Relaxed structures: amorphous SiO2/HfO2 with an oxide layer of 75% Na and 25% Ba

Each slab has the added oxide between SiO2 below and HfO2 above. Learned potentials melted, quenched and relaxed it. DFT then relaxed only its middle, for up to 12 steps.

A slab (Ba2Hf24Na6O101Si24), relaxed in r2SCAN:
157
Lattice="10.5 0 0 0 10.5 0 0 0 29" pbc="T T F"
O 0.461 9.756 5.443
O 0.655 1.933 5.548
O 9.621 7.134 5.638
O 3.019 0.403 5.875
O 9.746 4.379 5.942
Si 1.363 0.512 6.052
Si 9.87 8.713 6.136
O 8.379 9.39 6.126
Si 10.28 2.947 6.533
Si 9.252 5.818 6.586
O 5.738 10.232 6.555
Si 4.124 10.233 6.933
O 7.651 5.815 6.991
O 3.642 8.702 6.994
O 8.962 2.128 7.071
O 4.944 6.432 7.069
Si 7.14 9.61 7.183
O 2.16 6.698 7.532
O 0.056 8.493 7.589
O 1.25 0.537 7.668
Si 3.674 7.267 7.704
O 0.745 3.134 7.848
Si 6.43 6.566 7.784
O 6.796 8.162 7.847
O 10.139 5.967 7.942
Si 0.728 7.141 8.184
O 7.773 0.113 8.297
O 4.055 0.388 8.426
Si 8.644 1.46 8.523
Si 0.999 1.764 8.705
O 10.069 1.312 9.345
O 6.143 5.999 9.305
O 3.961 7.389 9.299
O 7.799 2.444 9.486
O 2.247 1.875 9.673
Si 3.161 0.476 9.794
O 0.957 7.348 9.772
O 2.073 9.755 9.838
Si 5.011 6.64 10.328
Na 8.18 5.928 10.569
Si 1.483 8.552 10.752
Si 7.997 2.939 11.055
O 4.406 5.346 11.066
O 3.936 0.625 11.158
O 9.21 3.948 11.267
O 5.819 7.554 11.345
O 6.599 3.749 11.377
Ba 1.571 4.283 11.385
O 2.673 8.015 11.699
O 0.303 9.04 11.736
O 4.028 2.998 11.807
O 8.161 1.586 11.983
Si 5.128 4.121 11.962
O 8.807 7.336 12.042
O 6.685 9.856 12.096
Si 3.345 1.477 12.528
O 1.916 2.225 12.697
Si 6.092 8.454 12.701
Na 0.4 0.693 12.833
Si 9.64 8.428 12.78
Si 7.691 0.321 12.896
Si 3.004 8.86 13.076
O 2.534 10.38 13.083
O 9.015 9.914 13.249
Na 9.119 5.329 13.265
O 1.123 5.722 13.319
O 4.592 8.805 13.259
O 5.331 4.738 13.443
O 4.507 1.441 13.671
O 6.81 7.913 13.99
O 10.304 7.824 14.19
O 7.054 0.91 14.271
O 2.409 7.954 14.302
Si 1.16 6.853 14.445
Si 5.592 1.463 14.839
Si 6.066 4.619 14.929
O 7.624 4.973 14.979
O 5.878 3 15.301
Na 2.991 4.451 15.323
Na 8.283 7.292 15.501
Ba 4.877 8.249 15.842
O 5.062 5.472 15.89
O 1.319 6.146 15.885
O 5.075 0.509 16.009
Na 8.141 3.076 16.254
O 10.045 4.446 17.691
O 3.1 4.47 17.667
O 6.733 6.951 17.726
O 3.144 9.699 17.714
O 6.745 9.674 17.747
O 3.111 1.682 17.848
O 6.849 1.694 17.818
O 10.121 1.678 17.766
O 6.768 4.418 17.819
O 3.33 6.976 17.756
O 9.997 6.951 17.805
O 10.189 9.707 17.775
Hf 1.337 5.689 17.926
Hf 4.924 5.553 18.03
Hf 4.928 0.446 18.064
Hf 8.445 0.33 18.248
Hf 1.429 0.359 18.202
Hf 8.406 5.607 18.273
Hf 6.677 3.02 19.337
Hf 10.169 3.046 19.286
Hf 3.113 3.09 19.268
Hf 3.201 8.275 19.282
Hf 6.668 8.27 19.3
Hf 10.185 8.285 19.303
O 1.368 4.187 19.437
O 4.888 4.132 19.475
O 4.931 9.404 19.461
O 1.42 6.894 19.635
O 1.445 9.426 19.597
O 8.438 9.392 19.638
O 4.976 1.644 19.731
O 8.447 4.153 19.678
O 4.983 6.863 19.734
O 1.379 1.645 19.77
O 8.457 1.617 19.809
O 8.391 6.889 19.817
O 3.178 2.784 21.441
O 6.68 2.785 21.441
O 10.181 2.783 21.444
O 3.181 8.035 21.439
O 6.683 8.036 21.438
O 10.183 8.036 21.437
O 3.18 0.257 21.634
O 6.682 0.26 21.635
O 10.18 0.256 21.637
O 3.181 5.508 21.636
O 6.678 5.507 21.636
O 10.178 5.508 21.638
Hf 1.43 1.371 21.925
Hf 4.931 1.372 21.923
Hf 8.432 1.373 21.926
Hf 1.429 6.621 21.921
Hf 4.93 6.623 21.922
Hf 8.428 6.622 21.924
Hf 3.179 4.035 23.026
Hf 6.678 4.035 23.026
Hf 10.179 4.035 23.027
Hf 3.18 9.286 23.023
Hf 6.681 9.286 23.023
Hf 10.18 9.283 23.024
O 1.43 2.74 23.398
O 4.929 2.739 23.396
O 8.431 2.741 23.398
O 1.429 5.181 23.449
O 1.429 7.99 23.392
O 4.932 7.991 23.393
O 8.43 7.99 23.394
O 4.929 10.431 23.448
O 4.929 5.181 23.45
O 8.426 5.181 23.452
O 1.431 10.431 23.451
O 8.429 10.432 23.453

A slab (Ba2Hf24Na6O101Si24), relaxed in r2SCAN:
157
Lattice="10.5 0 0 0 10.5 0 0 0 29" pbc="T T F"
O 3.448 8.718 5.432
O 0.634 7.739 5.586
O 6.03 9.548 5.561
O 8.596 8.468 5.92
O 4.009 0.845 6.028
Si 4.506 9.771 6.143
O 7.993 0.663 6.193
Si 2.166 7.961 6.157
O 9.42 3.087 6.311
Si 7.485 9.611 6.334
O 9.349 5.873 6.403
O 2.666 6.396 6.384
O 3.148 3.468 6.495
Si 9.773 7.464 6.476
O 10.472 0.589 6.577
Si 9.185 1.55 6.871
Si 3.411 1.947 7.09
Si 9.834 4.478 7.117
Si 2.521 4.906 7.092
O 0.948 4.583 7.265
O 1.863 9.152 7.272
Si 1.078 0.036 7.633
O 2.069 1.305 7.749
O 4.611 9.432 7.74
O 7.209 9.273 7.897
O 10.144 7.732 8.053
O 4.399 2.02 8.388
O 3.348 5.159 8.449
O 8.902 1.745 8.471
O 9.188 4.302 8.605
Si 5.838 8.989 8.695
O 0.243 10.16 8.973
O 5.655 7.423 9.083
Si 10.249 8.634 9.423
Si 9.233 2.968 9.554
Na 7.788 0.431 9.774
Si 4.078 2.257 9.972
Si 3.478 5.118 10.059
O 5.819 9.874 10.051
O 0.186 2.825 10.262
O 8.835 8.892 10.264
O 3.184 3.552 10.354
O 3.286 0.957 10.494
O 5.025 5.388 10.499
Si 5.926 6.705 10.547
O 0.581 7.805 10.497
O 5.506 2.464 10.638
O 8.031 2.553 10.554
O 2.621 6.283 10.729
O 7.479 6.364 10.946
O 2.743 8.936 11.04
O 9.473 4.6 11.431
Si 1.907 7.563 11.451
Si 6.771 2.689 11.614
Si 5.724 9.402 11.629
O 5.436 7.805 11.654
Si 3.05 10.381 11.662
Si 0.246 3.561 11.769
Si 8.78 9.255 11.878
Si 8.12 5.261 11.988
O 9.81 10.478 11.99
O 6.93 4.204 12.163
O 7.224 9.634 12.184
O 1.454 4.282 12.428
O 4.535 10.187 12.394
O 1.884 0.467 12.627
O 6.722 1.643 12.767
O 10.31 2.326 12.787
Si 0.306 0.788 13.025
O 1.682 7.454 13.008
O 9.145 8.208 13.014
O 8.535 5.779 13.475
Si 8.708 7.255 14.249
Na 4.963 2.015 14.253
O 0.098 0.401 14.542
Ba 1.401 5.387 14.733
Ba 8.158 1.818 14.849
Na 0.926 8.821 14.79
O 6.311 3.769 14.939
O 7.251 7.266 14.93
Na 5.746 9.028 15.049
O 9.899 7.228 15.315
O 4.266 0.223 15.489
O 9.144 4.015 15.585
Hf 7.408 5.149 15.59
Na 2.069 1.031 15.716
O 3.28 5.279 16.988
O 3.387 2.287 17.189
O 6.077 5.358 17.16
O 0.75 9.135 17.235
O 8.675 9.193 17.239
O 8.682 1.956 17.347
O 0.657 2.057 17.277
O 5.963 2.151 17.282
O 0.584 5.593 17.286
O 8.569 5.724 17.307
O 5.827 9.27 17.267
Hf 4.722 0.506 17.366
Na 4.737 7.209 17.371
Hf 9.787 3.832 17.585
Hf 9.803 7.413 17.576
Hf 4.586 3.875 17.655
Hf 9.832 0.31 17.811
O 3.069 0.165 18.526
Hf 2.059 5.613 18.697
O 3.023 7.419 18.655
Hf 2.019 2.155 18.786
Hf 7.133 9.097 18.804
Hf 7.245 2.076 18.878
Hf 7.197 5.705 18.891
Hf 1.945 9.015 18.89
O 8.363 3.867 18.995
O 8.403 7.434 19.039
O 3.176 3.891 19.141
O 8.391 0.309 19.196
O 0.645 3.81 19.216
O 0.641 0.378 19.331
O 5.858 0.418 19.292
O 5.849 3.878 19.305
O 5.932 7.327 19.306
O 0.543 7.37 19.252
O 1.767 2.119 20.956
O 7.016 2.109 20.957
O 1.769 5.607 20.951
O 7.018 5.611 20.954
O 1.769 9.11 20.955
O 7.019 9.105 20.956
O 4.491 2.108 21.15
O 9.739 2.114 21.147
O 4.493 5.608 21.147
O 9.742 5.611 21.144
O 4.493 9.108 21.147
O 9.745 9.114 21.149
Hf 0.357 0.364 21.44
Hf 5.608 0.358 21.44
Hf 0.36 3.862 21.437
Hf 5.608 3.86 21.439
Hf 0.36 7.36 21.435
Hf 5.611 7.358 21.44
Hf 3.023 2.11 22.538
Hf 8.273 2.111 22.54
Hf 3.024 5.608 22.535
Hf 8.276 5.609 22.537
Hf 3.024 9.107 22.537
Hf 8.274 9.108 22.538
O 1.73 0.366 22.909
O 6.98 0.359 22.91
O 1.732 3.866 22.913
O 6.983 3.863 22.91
O 1.732 7.359 22.907
O 6.983 7.36 22.913
O 4.17 0.357 22.962
O 9.421 0.362 22.965
O 4.173 3.859 22.963
O 9.424 3.861 22.963
O 4.173 7.358 22.963
O 9.425 7.359 22.959

A slab (Ba2Hf24Na6O101Si24), relaxed in r2SCAN:
157
Lattice="10.5 0 0 0 10.5 0 0 0 28" pbc="T T F"
O 6.463 9.793 5.04
O 0.962 0.732 5.093
O 8.982 10.395 5.1
O 3.79 0.089 5.321
O 9.45 2.54 5.341
O 8.366 7.775 5.277
O 7.145 3.904 5.42
Si 7.912 9.303 5.618
Si 9.97 1.032 5.701
O 9.337 5.275 5.65
O 4.889 5.607 5.723
O 4.597 8.189 5.768
Si 5.062 9.721 5.877
Si 2.286 0.317 5.957
O 4.737 3.018 5.963
Si 8.681 3.822 5.988
Si 5.747 4.28 6.155
Si 9.066 6.73 6.332
Si 4.341 6.861 6.628
O 0.046 7.358 6.662
O 1.889 9.407 6.669
O 2.49 1.681 6.831
O 2.732 6.909 6.974
Si 3.699 2.698 7.153
Si 1.471 7.931 7.226
O 9.979 0.842 7.316
O 7.829 9.237 7.252
O 5.452 10.163 7.417
O 8.748 3.639 7.608
O 8.011 6.479 7.592
O 3.157 4.156 7.693
O 6.177 4.528 7.706
O 5.326 6.929 7.938
O 0.675 4.201 8.332
Si 6.609 5.971 8.313
Si 6.807 9.943 8.307
O 4.516 2.015 8.372
O 7.599 0.852 8.663
Si 9.227 0.869 8.74
O 1.202 8.189 8.796
Si 9.736 3.75 8.877
Si 2.166 4.15 8.989
O 9.688 2.238 9.536
O 9.781 10.091 9.546
Si 3.524 1.524 9.646
O 6.772 9.079 9.648
O 2.335 2.672 9.659
O 2.764 0.106 9.783
O 6.847 5.894 9.869
Si 0.196 8.791 9.915
O 9.348 4.832 10.005
O 2.412 5.328 10.046
O 9.668 7.575 10.256
O 4.433 8.985 10.492
O 4.419 1.677 11.003
Na 6.351 2.986 11.001
Si 9.646 6.118 10.969
Si 2.869 9.253 11.027
Si 5.922 9.01 11.053
O 1.132 9.341 11.097
Na 0.674 1.176 11.194
O 2.732 7.576 11.438
Si 2.192 6.052 11.53
Si 6.787 6.067 11.476
O 0.53 5.935 11.764
O 6.257 7.58 11.833
O 8.378 6.131 12.003
O 6.381 10.099 12.117
O 5.918 4.979 12.154
Si 3.608 1.244 12.409
O 3.24 10.116 12.403
O 2.229 2.004 12.521
O 2.822 5.318 12.778
O 7.363 2.361 12.852
Na 4.547 6.575 13.308
O 4.601 1.493 13.643
Hf 6.648 0.87 13.728
Na 5.647 3.807 13.963
Ba 1.625 3.623 14.254
O 8.491 10.431 14.333
Ba 7.725 7.914 14.381
O 10.224 1.987 14.568
Na 8.469 3.352 14.704
Na 3.231 10.164 14.694
Si 9.813 0.55 15.042
O 5.775 9.591 15.038
O 6.134 5.985 15.138
O 0.539 9.921 15.183
O 6.548 2.138 15.42
O 2.13 4.751 16.585
O 9.48 0.477 16.714
O 9.691 4.524 16.66
O 4.138 0.696 16.799
O 9.562 7.542 16.781
O 4.271 7.668 16.792
O 1.595 7.648 16.896
Hf 5.418 9.441 16.928
O 4.81 4.108 16.982
Hf 5.637 6.065 16.98
Hf 0.269 9.223 17.048
Hf 5.654 2.202 17.11
Hf 0.642 5.886 17.237
O 6.814 7.992 17.292
O 6.647 0.315 17.787
O 7.366 2.69 18.048
O 7.303 5.649 18.114
O 2.02 2.488 18.197
Hf 8.71 4.133 18.329
Hf 3.124 4.187 18.297
O 1.749 9.743 18.281
Hf 8.462 0.878 18.401
Hf 8.357 7.453 18.394
Hf 3.048 7.668 18.414
Hf 2.994 0.843 18.484
O 1.882 5.881 18.813
O 4.403 6.026 18.825
O 9.389 9.38 18.759
O 4.473 2.377 18.927
O 9.702 2.417 18.931
O 9.751 5.942 18.899
O 4.314 9.365 18.863
O 3.234 0.681 20.535
O 8.487 0.687 20.521
O 3.235 4.17 20.542
O 8.487 4.183 20.521
O 3.237 7.669 20.535
O 8.489 7.68 20.519
O 0.512 0.683 20.731
O 5.757 0.683 20.719
O 0.512 4.181 20.734
O 5.759 4.181 20.725
O 0.515 7.683 20.726
O 5.761 7.679 20.715
Hf 4.64 2.431 21.021
Hf 9.896 2.433 21.013
Hf 4.642 5.929 21.02
Hf 9.898 5.933 21.009
Hf 4.644 9.429 21.012
Hf 9.899 9.432 21.01
Hf 1.979 0.679 22.122
Hf 7.228 0.683 22.104
Hf 1.977 4.178 22.126
Hf 7.231 4.183 22.106
Hf 1.979 7.678 22.12
Hf 7.23 7.682 22.101
O 3.271 2.423 22.499
O 6.079 2.432 22.54
O 8.518 2.436 22.478
O 0.827 5.933 22.546
O 3.27 5.927 22.494
O 6.08 5.936 22.54
O 8.519 5.936 22.473
O 0.828 9.43 22.547
O 3.271 9.424 22.483
O 6.079 9.432 22.534
O 8.518 9.433 22.471
O 0.827 2.43 22.55

A slab (Ba2Hf24Na6O101Si24), relaxed in r2SCAN:
157
Lattice="10.5 0 0 0 10.5 0 0 0 29" pbc="T T F"
O 3.967 4.629 5.337
O 3.258 1.998 5.572
O 1.226 3.705 5.628
O 4.621 7.228 5.67
Si 2.859 3.557 5.932
O 6.643 5.344 6
Si 5.016 5.669 6.084
O 6.356 9.007 6.334
O 9.648 1.973 6.4
O 9.304 4.615 6.38
O 8.404 7.239 6.438
O 3.869 9.921 6.389
Si 10.417 3.417 6.61
Si 4.815 8.59 6.604
O 8.76 9.915 6.561
Si 3.644 0.997 6.819
Si 8.084 5.656 6.765
Si 7.81 8.662 6.966
Si 8.967 0.831 7.349
O 5.014 1.647 7.407
O 2.965 3.715 7.543
O 4.716 5.544 7.662
O 7.546 1.38 7.907
O 2.458 1.23 7.961
O 0.539 3.223 8.129
O 4.599 8.04 8.133
O 2.336 6.853 8.317
O 8.011 5.58 8.393
Si 2.073 2.758 8.495
O 9.85 0.458 8.643
Si 6.07 1.26 8.554
Si 3.93 6.607 8.559
O 7.625 8.585 8.599
O 5.637 10.237 8.923
O 10.43 6.488 9.117
O 0.984 8.976 9.209
Si 1.229 7.392 9.371
Si 8.958 6.01 9.68
Si 6.483 9.083 9.712
Si 0.204 10.236 9.772
O 5.899 2.196 9.853
O 2.458 3.107 10.011
O 4.023 6.018 10.064
O 1.013 0.863 10.611
O 8.963 4.702 10.591
O 5.577 8.086 10.607
O 8.544 7.225 10.701
O 1.789 7.154 10.89
O 9.927 9.506 10.942
O 7.46 9.669 10.88
Si 3.103 6.335 11.357
Si 8.65 8.683 11.368
Si 5.828 2.397 11.459
O 9.628 2.491 11.582
Si 2.804 3.364 11.56
Si 0.397 1.584 11.938
O 4.38 3.104 11.857
O 7.07 3.326 11.912
Si 8.661 3.795 11.907
O 2.602 4.921 12.012
O 5.781 1.014 12.246
Si 5.557 7.694 12.251
O 3.955 7.169 12.446
O 1.708 2.495 12.45
O 6.555 6.541 12.63
O 8.893 8.696 12.984
O 10.391 0.575 13.106
O 5.765 9.075 13.075
O 9.068 4.447 13.285
Si 6.104 0.09 13.559
O 7.747 0.333 13.835
Na 5.248 5.015 13.82
Si 9.215 10.125 13.796
Na 0.422 3.58 14.258
Ba 8.311 6.5 14.591
O 5.347 0.507 14.88
O 5.262 6.987 15.109
O 9.753 9.734 15.226
Na 3.221 1.251 15.33
Ba 2.46 7.297 15.332
O 1.01 5.08 15.791
O 1.005 2.086 16.037
O 2.099 9.69 16.098
Na 7.173 1.014 16.245
O 4.58 4.455 16.221
Hf 0.537 0.234 16.582
O 7.385 5.139 16.595
Hf 5.479 6.236 16.805
Na 4.515 9.939 16.964
Hf 0.974 3.89 17.289
O 3.801 1.548 17.541
O 9.165 0.338 17.639
O 3.695 7.217 17.611
Hf 4.597 3.351 17.837
O 6.548 2.526 17.884
O 9.652 3.046 17.913
O 6.669 7.59 17.918
O 9.644 8.006 17.933
Hf 7.912 4.025 18.159
O 6.385 10.329 18.221
O 2.678 3.66 18.37
O 1.028 0.555 18.546
Hf 8.092 9.237 18.463
O 0.478 5.35 18.616
O 5.68 4.994 18.762
O 3.427 10.004 19.235
Hf 2.781 1.394 19.342
Hf 3.111 8.133 19.279
Hf 9.836 1.441 19.421
Hf 9.985 6.79 19.432
O 8.29 5.475 19.452
Hf 6.545 1.264 19.576
Hf 6.544 6.583 19.668
O 8.303 0.091 19.966
O 4.705 2.294 19.966
O 8.095 2.63 19.982
O 1.256 7.733 20.024
O 1.093 2.452 20.121
Na 2.204 4.979 20.079
O 4.807 7.649 20.134
O 8.142 7.91 20.104
O 2.943 1.267 21.723
O 6.44 1.268 21.721
O 9.938 1.266 21.718
O 2.943 6.517 21.721
O 6.436 6.517 21.723
O 9.941 6.516 21.718
O 2.944 3.794 21.914
O 6.437 3.794 21.915
O 9.943 3.792 21.913
O 2.943 9.043 21.914
O 6.439 9.045 21.913
O 9.941 9.043 21.913
Hf 1.193 2.678 22.201
Hf 4.69 2.676 22.205
Hf 8.19 2.678 22.203
Hf 1.191 7.929 22.2
Hf 4.691 7.926 22.204
Hf 8.19 7.929 22.203
Hf 2.943 0.013 23.305
Hf 6.442 0.014 23.305
Hf 9.942 0.016 23.303
Hf 2.943 5.263 23.305
Hf 6.44 5.263 23.307
Hf 9.942 5.263 23.302
O 1.187 1.309 23.675
O 4.695 1.307 23.681
O 8.193 1.308 23.678
O 1.194 4.115 23.728
O 4.689 4.113 23.736
O 8.191 4.114 23.729
O 1.188 6.557 23.672
O 4.691 6.556 23.679
O 8.193 6.555 23.673
O 1.194 9.368 23.727
O 4.692 9.364 23.732
O 8.19 9.365 23.729

A slab (Ba2Hf24Na6O101Si24), relaxed in r2SCAN:
157
Lattice="10.5 0 0 0 10.5 0 0 0 29" pbc="T T F"
O 2.502 4.258 5.303
O 5.231 5.897 5.525
O 10.445 3.09 5.721
Si 3.899 4.96 5.953
O 7.493 2.953 6.147
O 7.966 6.501 6.182
Si 1.437 3.488 6.316
O 4.702 3.563 6.28
Si 9.06 3.06 6.662
Si 6.396 6.218 6.669
O 0.376 6.528 6.695
O 3.147 6.063 6.925
O 2.119 2.193 6.98
Si 6.14 3.351 7.029
Si 9.309 6.097 7.065
O 9.16 4.525 7.306
O 5.918 7.503 7.525
O 6.425 4.864 7.606
Si 1.668 5.991 7.615
O 9.197 1.808 7.695
O 1.319 4.409 7.676
O 5.834 2.175 8.099
O 3.481 0.656 8.345
O 5.696 10.062 8.264
Si 2.323 1.757 8.533
O 9.209 6.753 8.513
Si 6.169 8.598 8.684
Si 5.029 0.92 8.764
O 7.749 8.847 8.876
O 0.892 1.212 9.054
O 1.892 6.64 9.095
Si 9.854 1.72 9.178
O 3.041 2.959 9.347
Si 8.87 7.916 9.581
O 8.915 0.748 10.034
O 9.928 3.103 10.006
O 5.497 8.293 10.088
O 10.007 8.946 10.197
O 5.006 0.93 10.378
Si 1.645 6.093 10.646
Si 3.083 3.559 10.852
O 2.919 5.136 10.882
O 5.495 5.804 10.899
O 8.344 7.117 10.897
O 0.347 5.14 11.011
Si 9.394 10.171 11.139
Si 0.274 3.551 11.344
Si 5.345 7.28 11.371
O 1.741 2.866 11.501
Ba 7.392 4.454 11.465
O 4.405 3.103 11.617
Na 3.298 10.073 11.569
O 1.545 7.266 11.716
Si 5.235 1.702 11.792
O 3.977 7.905 11.979
O 8.167 9.518 11.955
O 10.33 0.463 12.22
O 6.752 1.966 12.15
Si 8.027 7.915 12.326
O 9.902 3.059 12.624
O 6.442 7.682 12.555
Si 2.623 7.764 12.864
O 4.639 0.857 13.027
Si 9.938 1.573 13.409
O 2.179 9.178 13.398
O 8.944 7.457 13.52
O 6.837 4.804 13.814
Na 2.799 2.419 14.031
O 1.582 4.439 13.987
O 8.551 1.275 14.088
O 2.913 6.742 14.057
Hf 6.561 1.058 14.179
O 4.173 4.39 14.319
Na 9.988 5.186 14.305
Na 0.134 8.728 14.413
O 0.627 1.576 14.531
Si 2.778 5.22 14.656
Si 5.739 4.224 14.808
Na 3.85 9.697 14.91
O 5.899 2.625 15.141
O 6.168 9.972 15.14
Ba 7.262 7.309 15.556
Si 0.672 0.843 16.035
O 10.038 10.187 16.04
O 2.24 0.398 16.236
O 5.869 5.092 16.19
O 2.699 5.441 16.26
O 9.291 5.846 16.284
O 0.236 1.659 17.382
Na 6.084 10.037 17.472
O 4.012 8.679 17.692
O 8.103 8.749 17.732
O 4.17 3.495 17.884
O 7.855 3.6 17.882
Hf 9.335 5.072 17.983
O 0.76 4.225 18.062
Hf 6.008 4.576 18.08
Hf 2.692 4.963 18.141
O 0.848 9.335 18.145
Hf 2.777 10.22 18.12
Hf 9.397 10.327 18.067
O 7.672 0.864 18.21
O 4.538 0.687 18.536
O 7.344 6.053 18.523
O 4.619 5.867 18.822
O 2.245 6.663 19.092
O 9.767 6.638 19.193
O 2.248 1.28 19.349
Hf 0.687 2.565 19.339
Hf 4.201 7.717 19.402
Hf 7.891 7.754 19.408
Hf 4.083 2.298 19.486
Hf 7.963 2.328 19.46
Hf 0.767 7.925 19.519
O 9.708 1.204 19.649
O 6.021 3.288 19.836
O 2.513 3.735 19.945
O 9.481 3.739 19.947
O 6.029 8.554 19.873
O 2.636 9.035 19.982
O 9.463 9.062 19.961
O 0.771 2.49 21.598
O 4.268 2.49 21.598
O 7.77 2.493 21.597
O 0.772 7.741 21.6
O 4.269 7.741 21.601
O 7.773 7.742 21.6
O 0.776 5.018 21.794
O 4.275 5.017 21.794
O 7.775 5.019 21.792
O 0.774 10.266 21.794
O 4.274 10.266 21.794
O 7.774 10.268 21.791
Hf 2.524 3.902 22.084
Hf 6.025 3.904 22.081
Hf 9.525 3.904 22.082
Hf 2.524 9.153 22.085
Hf 6.024 9.154 22.083
Hf 9.524 9.154 22.084
Hf 0.775 1.239 23.182
Hf 4.275 1.24 23.182
Hf 7.775 1.24 23.18
Hf 0.776 6.489 23.184
Hf 4.277 6.487 23.184
Hf 7.776 6.489 23.183
O 2.525 0.091 23.608
O 6.026 0.092 23.607
O 9.524 0.092 23.607
O 2.521 2.532 23.557
O 6.022 2.534 23.553
O 9.522 2.534 23.553
O 2.527 5.341 23.609
O 6.027 5.342 23.608
O 9.526 5.342 23.607
O 2.522 7.782 23.559
O 6.022 7.783 23.555
O 9.524 7.783 23.557

A slab (Ba2Hf24Na6O101Si24), relaxed in r2SCAN:
157
Lattice="10.5 0 0 0 10.5 0 0 0 28" pbc="T T F"
O 4.016 4.548 5.041
O 9.2 5.596 5.112
O 5.059 8.904 5.121
O 6.581 5.103 5.247
O 1.372 5.433 5.16
O 3.246 7.139 5.22
O 7.426 7.683 5.286
O 5.934 2.507 5.404
O 7.062 10.428 5.359
O 8.515 2.015 5.508
O 2.529 9.743 5.499
Si 2.9 5.617 5.628
O 0.161 3.307 5.68
Si 5.436 4.038 5.712
Si 7.759 6.128 5.695
O 0.315 0.647 5.81
Si 0.003 4.905 5.834
Si 3.629 8.592 5.792
Si 6.535 8.962 5.787
Si 7.073 1.446 5.938
Si 9.963 1.967 6.21
Si 1.467 10.311 6.583
O 5.168 4.098 7.327
O 2.956 5.472 7.253
O 7.894 6.068 7.306
O 0.84 8.974 7.302
O 10.377 5.223 7.433
O 3.792 8.636 7.428
O 6.391 8.9 7.426
O 7.075 1.338 7.556
O 2.117 0.875 7.657
O 9.82 1.981 7.83
O 5.305 6.587 7.787
O 4.625 1.343 8.136
Si 4.356 5.309 8.052
Si 5.158 8.145 8.169
Si 9.157 5.873 8.285
O 9.629 7.411 8.569
Si 10.386 8.817 8.603
O 9.33 10.056 8.749
Si 3.251 0.986 8.819
Si 6.249 1.592 9.014
Si 9.331 1.178 9.154
O 4.13 5.09 9.608
O 7.898 1.561 9.727
O 5.87 3.053 9.674
O 8.764 5.23 9.73
O 5.034 8.26 9.747
O 3.249 10.172 9.803
O 2.939 2.198 9.869
O 0.801 8.855 9.896
Na 7.426 9.242 9.853
O 5.844 0.503 10.293
O 10.45 1.407 10.332
Si 5.195 4.224 10.511
Si 3.957 9.032 10.693
Si 7.821 5.878 10.995
O 7.804 7.435 10.958
O 6.345 5.187 11.067
Si 3.26 2.375 11.446
O 2.751 8.169 11.353
Si 1.179 8.741 11.449
Ba 0.958 5.241 11.523
O 4.158 3.711 11.656
Si 0.532 1.273 11.844
Si 5.488 0.402 11.889
O 4.862 9.398 11.984
O 1.757 2.387 12.057
O 1.125 10.264 12.065
O 4.149 1.283 12.227
O 0.4 7.628 12.234
O 8.579 5.325 12.361
Na 8.813 7.97 12.895
O 6.606 0.591 13
O 9.986 1.702 12.968
O 2.617 5.227 13.369
Na 3.19 7.519 13.568
Si 8.628 5.099 13.993
O 10.25 4.827 14.167
O 8.052 3.664 14.483
Hf 9.973 2.692 14.719
O 8.081 8.966 14.654
O 8.001 6.315 14.817
Hf 7.231 0.187 14.876
O 1.361 2.963 14.992
Hf 1.715 5.078 14.992
O 4.786 7.624 15.046
Na 5.56 5.538 15.076
O 1.615 7.075 15.203
O 8.767 1.265 15.53
O 6.141 1.548 15.948
Ba 3.578 2.13 15.864
Hf 8.009 7.769 16.297
O 3.034 4.622 16.463
O 9.874 8.375 16.634
O 2.887 9.464 16.635
O 6.529 9.49 16.591
Hf 7.594 2.752 16.732
O 9.606 3.496 16.77
O 6.329 4.257 16.797
Hf 4.647 8.247 16.786
Hf 1.327 7.977 16.875
O 6.174 7.06 17.438
O 8.514 6.238 17.746
O 0.816 6.225 17.793
O 3.245 7.117 17.783
O 2.3 1.528 17.888
O 7.744 1.493 18.243
Hf 9.88 4.813 18.286
Hf 2.793 5.231 18.352
Hf 6.518 5.356 18.415
Hf 2.754 10.341 18.509
Hf 6.684 10.39 18.485
Na 10.151 1.274 18.605
Na 9.742 7.847 18.755
O 4.717 9.665 18.775
O 4.637 4.523 18.926
O 1.168 9.2 18.855
O 1.168 4.042 18.98
O 8.06 4.048 18.953
O 8.025 9.159 18.971
O 2.882 0.12 20.607
O 6.385 0.119 20.605
O 9.881 0.119 20.61
O 2.883 5.368 20.596
O 6.385 5.369 20.595
O 9.883 5.368 20.594
O 2.883 2.839 20.794
O 6.381 2.84 20.795
O 9.882 2.84 20.796
O 2.883 8.094 20.799
O 6.382 8.092 20.799
O 9.883 8.093 20.8
Hf 1.133 3.954 21.076
Hf 4.632 3.953 21.079
Hf 8.131 3.955 21.077
Hf 1.133 9.207 21.092
Hf 4.633 9.206 21.089
Hf 8.133 9.207 21.09
Hf 2.882 1.37 22.189
Hf 6.382 1.368 22.188
Hf 9.881 1.372 22.19
Hf 2.882 6.615 22.181
Hf 6.382 6.615 22.181
Hf 9.882 6.614 22.181
O 1.133 0.074 22.566
O 4.636 0.072 22.563
O 8.13 0.073 22.566
O 1.133 2.516 22.606
O 4.631 2.514 22.609
O 8.13 2.516 22.607
O 1.132 5.319 22.551
O 4.633 5.319 22.552
O 8.135 5.32 22.552
O 1.133 7.76 22.61
O 4.631 7.76 22.611
O 8.13 7.76 22.61
